Relaxed surfaces of KNaY2Zr2O8 (P-421m)

Miller indices refer to the conventional cell with roughly a = 5.7 Å, c = 25.3 Å. A slab's termination, or an adsorbate's site, needn't be the most stable one. Unless it was free, the lattice is the bulk crystal's, which may come from another functional.

A (111) slab (20 K, 20 Na, 160 O, 40 Y and 40 Zr atoms), relaxed in r2SCAN with the first 68 atoms held:
280
Lattice="8.0438 0 0 4.0219 25.907 0 0 0 36.4498" pbc="T T F"
O 4.022 1.768 15.827
O 8.044 1.768 15.827
O 10.055 15.265 15.913
O 4.608 16.846 16.161
O 7.457 16.846 16.161
Y 2.011 3.016 16.296
Y 3.753 18.791 16.467
Y 8.313 18.791 16.467
O 4.022 6.832 16.623
O 8.044 6.832 16.623
Zr 6.033 7.398 16.63
O 6.033 19.817 16.628
Zr 2.011 7.373 16.79
O 6.033 9.303 16.753
O 10.055 20.596 16.75
O 6.033 4.912 16.915
Na 4.365 22.878 17.109
Na 7.701 22.878 17.109
O 2.011 9.224 17.258
K 6.033 11.927 17.281
O 8.469 24.949 17.434
O 11.64 24.949 17.434
K 2.011 11.883 17.56
O 2.011 0.941 17.733
Zr 4.098 0.9 17.726
Zr 7.968 0.9 17.726
Y 6.033 16.05 17.793
O 10.055 18.044 17.789
O 6.033 1.72 17.855
O 4.022 14.705 17.86
O 8.044 14.705 17.86
O 0.589 3.272 18.099
O 3.433 3.272 18.099
Y 10.055 15.965 18.336
Y 4.297 5.217 18.405
Y 7.769 5.217 18.405
O 2.011 6.272 18.571
O 6.033 22.248 18.615
O 6.033 7 18.685
O 4.022 19.768 18.656
O 8.044 19.768 18.656
Zr 6.033 20.336 18.668
Zr 10.055 20.312 18.818
K 4.163 9.319 19.049
K 7.903 9.319 19.049
O 6.033 17.861 18.952
Na 10.055 24.307 19.022
O 4.277 11.961 19.465
O 7.788 11.961 19.465
O 10.055 22.116 19.456
Y 2.011 2.475 19.737
O 6.033 4.47 19.729
Na 6.033 24.2 19.699
O 4.022 1.144 19.8
O 8.044 1.144 19.8
Zr 4.103 13.839 19.76
Zr 7.963 13.839 19.76
O 10.055 13.912 19.771
O 6.033 14.64 19.886
O 3.435 16.221 20.134
O 8.63 16.221 20.134
Y 6.033 2.392 20.269
Y 4.291 18.166 20.44
Y 7.775 18.166 20.44
O 4.022 6.207 20.596
O 8.044 6.207 20.596
Zr 2.011 6.774 20.603
O 10.055 19.192 20.601
O 4.082 3.129 7.989
O 7.984 3.129 7.989
O 2.011 6.305 7.973
Y 6.033 4.124 8.213
Y 2.011 4.315 8.501
Na 10.055 25.219 8.476
O 4.09 8.097 8.838
O 7.976 8.097 8.838
Zr 2.011 8.29 8.782
Zr 6.033 8.675 8.818
O 6.033 10.55 8.949
O 6.033 6.067 8.994
O 2.011 10.208 9.097
K 6.033 13.035 9.34
K 2.011 12.76 9.619
O 10.055 22.871 9.563
O 4.445 0.179 9.734
O 7.621 0.179 9.734
O 10.055 19.326 9.726
Zr 4.048 2.076 9.775
Zr 8.018 2.076 9.775
O 2.011 2.122 9.909
O 4.119 16.241 9.938
O 7.947 16.241 9.938
Na 3.989 23.871 9.888
Na 8.076 23.871 9.888
O 6.033 2.873 10.014
O 3.439 4.479 10.291
O 8.627 4.479 10.291
Y 6.033 17.262 10.279
Y 4.287 6.458 10.473
Y 7.779 6.458 10.473
Y 10.055 17.329 10.478
Zr 10.055 21.136 10.511
O 6.033 23.451 10.536
O 2.011 7.487 10.653
O 6.033 8.248 10.78
Zr 6.033 21.572 10.937
K 4.071 10.424 10.953
K 7.995 10.424 10.953
O 6.033 19.27 11.015
O 4.029 21.21 10.971
O 8.037 21.21 10.971
O 4.225 13.273 11.294
O 7.841 13.273 11.294
Na 6.033 0.154 11.573
Na 6.033 25.562 11.616
Zr 4.061 15.128 11.732
Zr 8.004 15.128 11.732
O 10.055 15.25 11.721
O 6.033 5.719 11.806
O 4.046 2.318 11.874
O 8.02 2.318 11.874
Y 2.011 3.695 11.87
O 6.033 15.921 11.996
O 3.433 17.554 12.242
O 8.633 17.554 12.242
Y 6.033 3.642 12.335
Y 4.223 19.505 12.577
Y 7.843 19.505 12.577
O 10.055 20.455 12.633
O 4.02 7.466 12.666
O 8.046 7.466 12.666
Zr 2.011 8.03 12.681
O 2.011 9.943 12.751
Zr 6.033 7.996 12.854
O 6.033 21.418 12.897
O 2.011 5.536 12.976
O 6.033 9.848 13.31
K 2.011 12.53 13.355
K 6.033 12.496 13.536
O 4.445 25.529 13.467
O 7.621 25.529 13.467
O 6.033 1.479 13.74
Na 4.189 23.316 13.652
Na 7.877 23.316 13.652
Zr 3.945 1.498 13.766
Zr 8.121 1.498 13.766
O 3.986 15.312 13.828
O 8.08 15.312 13.828
O 6.033 18.752 13.832
O 2.011 2.305 13.899
Y 10.055 16.664 13.87
O 4.607 3.865 14.126
O 7.458 3.865 14.126
Y 3.75 5.833 14.442
Y 8.316 5.833 14.442
Y 6.033 16.597 14.389
O 10.055 22.912 14.542
O 6.033 6.871 14.599
O 2.011 7.634 14.713
O 4.024 20.483 14.7
O 8.041 20.483 14.7
Zr 10.055 20.998 14.704
O 10.055 18.529 14.943
Zr 6.033 20.93 14.942
K 3.888 9.938 15.113
K 8.178 9.938 15.113
Na 6.033 25.149 15.32
O 3.774 12.599 15.447
O 8.292 12.599 15.447
O 6.033 22.822 15.396
O 2.011 5.088 15.749
O 6.033 14.568 15.715
Na 10.055 24.872 15.698
Y 6.033 3.101 15.79
Zr 3.943 14.464 15.797
Zr 8.123 14.464 15.797
O 2.011 8.669 20.651
O 6.033 19.988 20.69
Zr 6.033 6.752 20.79
O 2.011 4.284 20.883
O 6.033 8.595 21.236
K 2.011 11.297 21.207
Na 3.658 22.198 21.171
Na 8.408 22.198 21.171
O 4.452 24.277 21.294
O 7.614 24.277 21.294
O 6.033 0.316 21.536
K 6.033 11.271 21.537
Zr 0.05 0.195 21.658
Zr 3.971 0.195 21.658
O 6.033 17.384 21.744
O 2.011 1.032 21.828
O 4.056 14.079 21.795
O 8.01 14.079 21.795
Y 10.055 15.4 21.796
O 4.596 2.632 22.109
O 7.469 2.632 22.109
Y 3.755 4.601 22.38
Y 8.311 4.601 22.38
Y 6.033 15.322 22.389
O 6.033 5.724 22.598
O 4.034 19.144 22.585
O 8.032 19.144 22.585
O 10.055 21.619 22.638
O 2.011 6.428 22.671
Zr 10.055 19.691 22.69
O 10.055 17.225 22.885
Zr 6.033 19.714 22.868
Na 6.033 23.635 22.959
K 3.919 8.723 23.056
K 8.147 8.723 23.056
O 3.782 11.28 23.217
O 8.284 11.28 23.217
O 6.033 21.511 23.511
O 4.131 0.26 23.7
O 7.934 0.26 23.7
O 2.011 3.901 23.685
Zr 3.944 13.132 23.675
Zr 8.122 13.132 23.675
O 10.055 13.97 23.713
Y 6.033 1.854 23.777
O 6.033 13.204 23.765
Na 10.055 23.389 24.03
Y 2.011 1.781 24.146
O 4.575 15.485 24.151
O 7.491 15.485 24.151
Y 3.762 17.499 24.426
Y 8.304 17.499 24.426
O 4.014 5.655 24.542
O 8.052 5.655 24.542
O 6.033 18.585 24.577
Zr 6.033 6.166 24.682
O 10.055 19.254 24.669
O 6.033 3.734 24.772
Zr 2.011 6.184 24.768
O 6.033 8.055 24.958
O 2.011 7.987 25.383
K 6.033 10.82 25.409
K 2.011 10.724 25.521
O 3.702 2.106 25.574
O 8.363 2.106 25.574
Na 4.391 21.747 25.574
Na 7.675 21.747 25.574
Zr 8.101 25.732 25.644
Zr 12.009 25.732 25.644
O 3.778 13.007 25.705
O 8.288 13.007 25.705
O 10.055 16.732 25.666
O 8.46 23.866 25.674
O 11.65 23.866 25.674
O 6.033 25.814 25.674
O 6.033 0.496 25.891
Y 6.033 14.75 25.895
Y 4.161 4.058 26.102
Y 7.905 4.058 26.102
Y 10.055 14.658 26.179
O 2.011 4.928 26.43
O 3.999 18.542 26.526
O 8.067 18.542 26.526
O 6.033 5.41 26.673
O 6.033 16.655 26.671
Zr 6.033 19.049 26.716
O 6.033 20.915 26.744
Zr 10.055 19.16 26.783
K 4.138 8.237 27.062
K 7.928 8.237 27.062
O 10.055 21.007 27.085
Na 10.055 23.13 27.118
O 4.12 10.714 27.39
O 7.946 10.714 27.39
O 3.851 14.948 27.477
O 8.215 14.948 27.477
Zr 4.013 12.591 27.651
Zr 8.052 12.591 27.651
O 6.033 13.096 27.665
O 2.011 12.86 28.035
Y 4.15 16.958 28.082
Y 7.916 16.958 28.082
O 10.055 17.781 28.386
O 6.033 18.15 28.649

A (213) slab (20 K, 20 Na, 160 O, 40 Y and 40 Zr atoms), relaxed in r2SCAN with the first 131 atoms held:
280
Lattice="12.7184 0 0 -2.5437 26.7064 0 0 0 29.6488" pbc="T T F"
Zr 4.38 0.453 11.982
Na 7.942 4.604 11.983
O 10.175 7.03 12.037
Y 11.827 8.938 12.042
K 6.861 18.259 11.96
Zr 3.257 13.532 12.116
Y -1.647 22.64 12.118
Na 2.016 2.904 12.264
Y 8.352 25.302 12.294
O 1.773 5.122 12.364
O 5.537 9.633 12.507
K 0.681 16.028 12.532
O 6.359 0.602 12.626
Zr 5.747 7.152 12.589
O 2.623 11.16 12.603
Zr 4.426 20.836 12.646
O 9.725 9.677 12.655
O 6.753 15.686 12.689
O 0 0.102 12.775
O 8.671 2.664 12.815
O 5.858 5.254 12.808
Y 9.452 11.798 12.878
O 5.087 12.928 12.932
O 11.447 13.169 12.861
O 2.467 24.918 12.87
O 1.272 8.149 13.03
O 6.359 21.533 13.021
O 7.631 7.894 13.106
Zr 8.339 0.83 13.247
O 0 21.067 13.16
Y 1.647 22.953 13.17
Zr 6.918 13.88 13.285
K -1.774 18.648 13.264
O 4.371 19.061 13.347
Na -0.311 5.029 13.41
Y 3.435 9.351 13.424
Y 0.723 12.012 13.597
O 8.082 23.648 13.635
Zr 8.293 21.155 13.717
O 5.165 25.175 13.731
O 11.679 2.95 13.776
O -0.45 23.693 13.787
Zr 9.515 7.556 13.946
O 8.903 13.998 13.941
O 3.816 0.465 13.994
K 4.407 16.468 14.008
Y -0.721 25.812 14.003
O 10.175 0.209 14.07
Na 5.615 3.453 14.106
O 2.544 13.532 14.08
O 11.053 16.096 14.063
O 8.348 19.286 14.102
O 7.552 11.629 14.177
O 10.175 21.896 14.24
O 3.816 22.137 14.168
O 11.447 8.257 14.325
Zr 12.011 1.179 14.42
Na 2.854 5.331 14.421
K 1.774 18.986 14.398
O 5.087 7.757 14.474
Y 6.74 9.665 14.48
Zr 10.888 14.258 14.553
Y 5.984 23.366 14.556
Na 9.647 3.631 14.702
Y 3.265 26.029 14.732
O 9.404 5.849 14.801
O 0.45 10.359 14.945
Zr 0.66 7.879 15.027
O 10.254 11.887 15.04
K 8.312 16.755 14.97
O 1.272 1.328 15.064
O 4.638 10.403 15.093
O 1.665 16.413 15.127
Zr -0.662 21.563 15.083
O 7.631 0.828 15.213
O 0.771 5.981 15.246
O 3.583 3.391 15.253
Y 4.365 12.525 15.316
O 6.359 13.896 15.298
O 10.098 25.645 15.307
O 0 13.655 15.37
O 2.544 8.62 15.544
O 8.903 8.876 15.468
O 1.272 22.26 15.459
O 7.631 21.794 15.598
Y 9.278 23.68 15.608
Zr 3.251 1.556 15.685
Zr 1.831 14.607 15.723
K 5.857 19.375 15.702
Na 7.32 5.756 15.848
O -0.717 19.788 15.785
Y 11.066 10.077 15.862
Y 8.354 12.739 16.035
O 2.994 24.374 16.072
O 6.591 3.677 16.214
Zr 3.205 21.882 16.155
O 7.181 24.42 16.225
O 0.077 25.902 16.169
O 11.447 1.192 16.432
Zr 4.427 8.283 16.383
O 3.816 14.725 16.378
K -0.681 17.195 16.445
Y 6.91 26.539 16.44
O 5.087 0.936 16.508
Na 0.527 4.18 16.544
O 10.175 14.259 16.517
O 5.966 16.823 16.501
O 3.26 20.013 16.539
O 2.464 12.356 16.614
O -1.272 22.864 16.606
O 5.087 22.623 16.678
O 6.359 8.984 16.763
K 9.405 19.713 16.835
Zr 6.923 1.906 16.857
Na 10.485 6.057 16.859
O 0 8.484 16.912
Y 1.652 10.392 16.918
Zr 5.8 14.985 16.991
Y 0.897 24.093 16.994
Na 4.56 4.358 17.139
Y 0.721 0.05 17.17
O 4.317 6.575 17.239
O 8.081 11.086 17.383
K 3.224 17.482 17.407
O 8.903 2.055 17.502
Zr 8.291 8.605 17.464
O -0.45 11.13 17.531
O 5.167 12.614 17.478
Zr 6.969 22.289 17.521
O 9.296 17.14 17.565
O 2.544 1.555 17.651
O 6.031 7.838 7.96
O 8.976 11.335 8.115
Y 6.732 10.273 8.324
K 10.167 16.365 8.658
Na 9.114 3.769 8.876
O 9.2 22.117 8.856
Zr 7.032 6.441 8.956
O 6.427 12.326 8.994
Y 10.827 10.757 9.063
O 8.4 14.617 9.247
O -1.234 25.572 9.212
O 6.906 4.522 9.298
O 8.922 6.931 9.289
O -0.04 11.895 9.258
Y 9.438 24.226 9.335
Na 3.023 1.954 9.356
O 4.936 10.07 9.416
O 5.082 25.624 9.406
O 8.903 1.716 9.503
Zr 8.301 12.757 9.574
Y 4.173 8.121 9.674
K 5.504 14.692 9.718
Zr 6.713 26.553 9.681
O 3.002 6.161 9.823
O 9.162 18.686 9.846
Zr 9.628 20.51 9.982
O 8.892 26.479 9.988
Na 6.737 2.245 10.122
O 10.868 4.618 10.073
O 10.672 8.838 10.055
Na 0.464 4.275 10.179
Zr 10.788 6.549 10.206
Y 0.559 24.811 10.189
O 1.024 1.997 10.349
O 2.239 8.946 10.27
O 7.607 10.284 10.264
O 7.569 24.214 10.35
O 2.296 26.038 10.349
O -1.086 14.979 10.355
Y 1.857 11.075 10.495
O 3.723 12.452 10.481
O 6.431 7.315 10.622
O 10.157 12.153 10.574
O -1.228 20.822 10.612
Zr 0.604 0.15 10.722
O -0.055 6.947 10.692
Zr -0.659 13.196 10.8
O 5.388 20.372 10.861
Y 6.554 22.201 10.854
K 3.388 17.937 11.007
Na 4.341 4.621 11.062
Y 8.511 8.632 11.088
Y 5.627 11.361 11.113
O 4.149 2.252 11.24
O 0.424 22.936 11.171
O 10.231 24.399 11.328
Zr 1.912 6.859 11.376
Zr 0.679 20.461 11.384
Na 10.549 2.725 11.471
O 4.788 23.067 11.513
Y 4.336 25.108 11.478
O 7.62 12.813 11.612
O 1.22 13.286 11.602
K 9.356 15.577 11.578
O 6.444 26.405 11.649
O 3.519 15.402 11.702
O 0.85 18.612 11.663
O 8.879 21.342 11.675
O -0.099 26.262 11.692
O -0.091 10.857 11.801
O 2.473 21.141 11.915
O 3.856 7.533 11.96
O 8.388 6.694 17.668
Y -0.806 13.211 17.671
O 5.008 26.358 17.742
O 11.28 4.123 17.761
O 7.621 14.568 17.82
O 1.353 14.83 17.763
O 10.262 9.251 17.884
O 3.822 9.725 17.851
O 8.948 22.946 17.884
O 2.53 22.628 18.016
Zr 9.5 15.232 18.121
K 0.864 20.125 18.139
Y 4.211 24.376 18.055
O 6.822 20.52 18.216
Zr 10.87 2.296 18.262
Y 6.044 10.683 18.284
Y 3.302 13.212 18.423
O -1.971 25.16 18.546
O 7.727 26.589 18.567
Y 4.334 0.738 18.72
K 6.872 18.002 18.694
Zr -1.842 22.56 18.672
O 0.078 1.629 18.765
O 9.99 13.036 18.762
O 6.438 1.994 18.894
Zr -0.608 8.74 18.868
O -1.737 20.683 18.861
Na 8.222 4.812 19.018
O 4.704 15.068 19.015
O -1.398 15.628 19.025
O 0.121 23.307 19.023
O 6.38 23.654 19.024
O 2.225 25.356 18.958
O 0.768 17.5 19.131
O 1.247 9.682 19.179
Y 9.512 10.914 19.193
O 7.825 9.482 19.264
Y 8.623 24.769 19.299
O 3.843 3.019 19.364
Zr 0.6 15.577 19.435
K 10.943 18.265 19.534
Y 8.481 0.74 19.579
Zr 1.771 2.31 19.56
Na 5.161 6.659 19.616
O -0.457 7.045 19.648
O 0.163 13.464 19.674
Zr 3.389 9.701 19.845
Na 11.89 4.87 19.877
O 2.595 11.827 19.946
O 9.827 2.397 19.965
Zr 1.962 22.823 20.034
O 2.473 0.418 20.187
O 1.224 3.991 20.231
Na 1.749 6.361 20.165
O 11.392 10.244 20.225
O 5.113 10.554 20.167
Y 0.462 11.476 20.226
O 6.324 4.727 20.33
O 3.849 23.626 20.319
Zr 5.507 3.02 20.362
K 4.905 20.797 20.369
Y -0.624 24.979 20.353
O 3.419 7.906 20.464
O 2.051 21.01 20.55
O 10.405 23.472 20.471
O 4.529 17.635 20.564
Zr 4.169 15.832 20.693
O 2.267 15.61 20.806
Zr 5.95 24.018 21.023
O 5.209 1.079 21.055
O 5.059 25.949 21.069
K 2.007 18.611 21.17
O 7.771 24.766 21.221
Y 2.913 25.666 21.167
O 1.213 24.238 21.408
O 6.149 22.448 22.054
K 8.765 22.75 22.414
